Computed properties of Pb2SnSiAs4 (I-4)

This crystal was modelled from Cd2SnSiP4 (I-4; itself a constructed crystal) by replacing Cd by Pb, then replacing P by As.

How was it computed?
Structure relaxed by r2SCAN in the program VASP. Also run on that structure: the hybrid HSE06 (PySCF). Relaxed separately: PBEsol (VASP).

Computing times, on virtual CPUs of a shared Intel Xeon server
Method | k-points | One run
r2SCAN (VASP) | 5×5×5 | not given
r2SCAN (GPAW) | 5×5×5 | 7.1 min on 2 CPUs
PBEsol (VASP) | 5×5×5 | not given
GLLB-SC (GPAW) | 5×5×5 | 92 s on 2 CPUs
MS0 (VASP) | 5×5×5 | not given
sX-LDA (VASP) | 3×3×3 | not given
HSE06 (PySCF) | 3×3×3 | not given
One run is the wall time to compute the 8-atom cell from scratch, at fixed geometry with those k-points, plus any analysis of its bands, orbitals and charges, which differs between methods.

A machine-learned potential finds that this structure, once disturbed, distorts and gains at least 65 meV per atom. The HSE06 k-mesh misses a band edge, which was reached by a step of 0.28 eV along the r2SCAN bands. Spin-orbit coupling is left out of the properties listed below, though the crystal holds Pb.

What does the calculation predict?
Band gap (eV): r2SCAN gives 0.30, HSE06 gives 0.39, PBEsol gives 0.07
Formation energy (eV/atom): r2SCAN gives 0.008, PBEsol gives 0.087
Volume per atom (Å³): r2SCAN gives 27.72, PBEsol gives 26.30
Harmonic-mean electron mass (m_e): r2SCAN gives 0.484

In r2SCAN the gap is indirect; the valence edge is mainly As p; the conduction edge is mainly Pb p and As p.

What is known of its stability?
At 0 K, the machine-learned potential PET-MAD-S 1.6 finds it unstable against strain.

Where are the atoms?
The crystal is tetragonal (I-4). Its primitive cell in POSCAR format:
Pb2SnSiAs4
1.0
-3.5168 3.5168 4.4824
3.5168 -3.5168 4.4824
3.5168 3.5168 -4.4824
Si As Pb Sn
1 4 2 1
Direct
0.75 0.25 0.5
0.4438 0.904 0.0772
0.096 0.1732 0.5398
0.8268 0.3666 0.9228
0.6334 0.5562 0.4602
0 0 0
0.25 0.75 0.5
0.5 0.5 0